Relaxed structures: Fm-3m LiF(100) on R-3c LaAlO3(01-12)

4 cells of LiF(100) on 1 of LaAlO3(01-12), with [01-1] along [01-1-1]; the film is strained by −4.6% and −4.8% in the plane and +3.8% along its normal. The learned potential PET-MAD placed the film on the substrate, for up to three pairs of terminations. DFT then relaxed up to 6 Å on each side of the interface, with the rest of the substrate held and the rest of the film rigid, and the same atoms of each slab alone.

The interface (10 Al, 36 F, 10 La, 36 Li and 30 O atoms), relaxed in r2SCAN+rVV10:
122
Lattice="5.3394 0 0 0 5.3496 0 0 0 51.2" pbc="T T F"
O 5.307 0.325 6.618
La 5.307 2.429 6.89
O 1.272 3.896 8.41
O 3.967 3.921 8.401
Al 5.299 5.266 8.41
O 1.316 1.389 8.651
O 3.975 1.41 8.654
Al 2.634 2.71 8.735
La 2.624 0.03 10.35
O 5.309 5.194 10.382
La 5.296 2.684 10.475
O 2.642 2.849 10.503
O 3.899 1.262 12.223
O 1.229 1.413 12.223
Al 5.309 0 12.329
Al 2.639 2.675 12.329
O 4.049 3.937 12.436
O 1.38 4.087 12.436
La 2.644 0 14.219
O 5.314 0.15 14.219
O 2.644 2.524 14.219
La 5.314 2.675 14.219
O 1.239 3.937 16.002
O 3.909 4.087 16.002
Al 5.319 0 16.108
Al 2.649 2.675 16.108
O 1.39 1.262 16.215
O 4.06 1.413 16.215
La 2.654 0 17.998
La 5.324 2.675 17.998
O 2.654 2.825 17.998
O 5.324 5.199 17.998
O 3.919 1.262 19.781
O 1.249 1.413 19.781
Al 5.328 0.003 19.9
Al 2.659 2.675 19.864
O 4.065 3.948 19.995
O 1.396 4.094 20.01
O 2.663 2.51 21.711
La 0 2.673 21.741
O 5.324 0.148 21.837
La 2.671 5.335 21.874
Al 2.665 2.651 23.479
O 1.326 3.945 23.57
O 3.984 3.959 23.579
Al 5.335 0.044 23.805
O 1.331 1.425 23.803
O 4.016 1.442 23.803
La 5.335 2.813 25.32
O 5.338 5.075 25.596
Li 5.331 4.966 27.421
F 1.31 3.342 27.723
F 4.016 3.339 27.702
Li 2.661 4.739 27.869
F 1.331 0.747 28.109
F 3.993 0.745 28.11
Li 2.663 2.05 28.105
Li 5.331 2.066 28.303
Li 1.327 0.677 30.072
Li 3.994 0.677 30.075
F 2.662 2.082 30.103
F 2.662 4.704 30.107
F 5.331 2.08 30.154
Li 1.325 3.426 30.215
Li 3.997 3.425 30.227
F 5.331 4.717 30.226
F 1.333 0.717 32.226
F 3.99 0.717 32.226
Li 2.66 2.042 32.233
Li 5.331 2.041 32.233
F 1.332 3.386 32.236
F 3.99 3.387 32.236
Li 5.331 4.737 32.214
Li 2.661 4.734 32.258
Li 1.325 0.712 34.295
Li 3.995 0.712 34.295
F 2.66 2.049 34.295
F 5.33 2.049 34.295
Li 1.325 3.386 34.295
Li 3.995 3.386 34.295
F 2.66 4.724 34.295
F 5.33 4.724 34.295
F 1.325 0.712 36.353
F 3.995 0.712 36.353
Li 2.66 2.049 36.353
Li 5.33 2.049 36.353
F 1.325 3.386 36.353
F 3.995 3.386 36.353
Li 2.66 4.724 36.353
Li 5.33 4.724 36.353
Li 1.325 0.712 38.411
Li 3.995 0.712 38.411
F 2.66 2.049 38.411
F 5.33 2.049 38.411
Li 1.325 3.386 38.411
Li 3.995 3.386 38.411
F 2.66 4.724 38.411
F 5.33 4.724 38.411
F 1.325 0.712 40.469
F 3.995 0.712 40.469
Li 2.66 2.049 40.469
Li 5.33 2.049 40.469
F 1.325 3.386 40.469
F 3.995 3.386 40.469
Li 2.66 4.724 40.469
Li 5.33 4.724 40.469
Li 1.328 0.711 42.538
Li 3.997 0.711 42.538
F 2.663 2.049 42.537
F 5.333 2.049 42.537
Li 1.328 3.386 42.538
Li 3.997 3.386 42.538
F 2.663 4.724 42.537
F 5.333 4.724 42.537
Li 2.663 2.046 44.543
Li 5.333 2.046 44.543
Li 2.663 4.721 44.543
Li 5.333 4.721 44.543
F 1.33 0.711 44.627
F 4 0.711 44.627
F 1.33 3.386 44.627
F 4 3.386 44.627

The strained slab of Fm-3m LiF(100) alone (36 F and 36 Li atoms), relaxed in r2SCAN+rVV10:
72
Lattice="5.3394 0 0 0 5.3496 0 0 0 30.24" pbc="T T F"
F 1.324 0.692 6.865
F 3.993 0.692 6.865
Li 2.658 2.03 6.924
Li 5.328 2.029 6.922
F 1.324 3.367 6.864
F 3.993 3.367 6.864
Li 2.659 4.701 6.92
Li 5.328 4.704 6.925
Li 1.323 0.693 8.928
Li 3.992 0.692 8.928
F 2.658 2.03 8.943
F 5.328 2.03 8.942
Li 1.323 3.367 8.935
Li 3.992 3.367 8.933
F 2.658 4.705 8.943
F 5.328 4.705 8.943
F 1.322 0.693 11.005
F 3.992 0.693 11.005
Li 2.657 2.03 11.002
Li 5.326 2.03 11.006
F 1.322 3.368 11.003
F 3.992 3.368 11.004
Li 2.657 4.706 11.004
Li 5.326 4.706 11.002
Li 1.321 0.694 13.062
Li 3.991 0.694 13.062
F 2.656 2.032 13.062
F 5.326 2.032 13.062
Li 1.321 3.369 13.062
Li 3.991 3.369 13.062
F 2.656 4.707 13.062
F 5.326 4.707 13.062
F 1.321 0.694 15.12
F 3.991 0.694 15.12
Li 2.656 2.032 15.12
Li 5.326 2.032 15.12
F 1.321 3.369 15.12
F 3.991 3.369 15.12
Li 2.656 4.707 15.12
Li 5.326 4.707 15.12
Li 1.321 0.694 17.178
Li 3.991 0.694 17.178
F 2.656 2.032 17.178
F 5.326 2.032 17.178
Li 1.321 3.369 17.178
Li 3.991 3.369 17.178
F 2.656 4.707 17.178
F 5.326 4.707 17.178
F 1.321 0.694 19.236
F 3.991 0.694 19.236
Li 2.656 2.032 19.236
Li 5.326 2.032 19.236
F 1.321 3.369 19.236
F 3.991 3.369 19.236
Li 2.656 4.707 19.236
Li 5.326 4.707 19.236
Li 1.323 0.694 21.305
Li 3.993 0.694 21.305
F 2.659 2.032 21.304
F 5.328 2.032 21.304
Li 1.323 3.369 21.305
Li 3.993 3.369 21.305
F 2.659 4.706 21.304
F 5.328 4.706 21.304
Li 2.659 2.029 23.31
Li 5.329 2.029 23.31
Li 2.659 4.704 23.31
Li 5.329 4.704 23.31
F 1.325 0.694 23.394
F 3.995 0.694 23.394
F 1.325 3.369 23.394
F 3.995 3.369 23.394
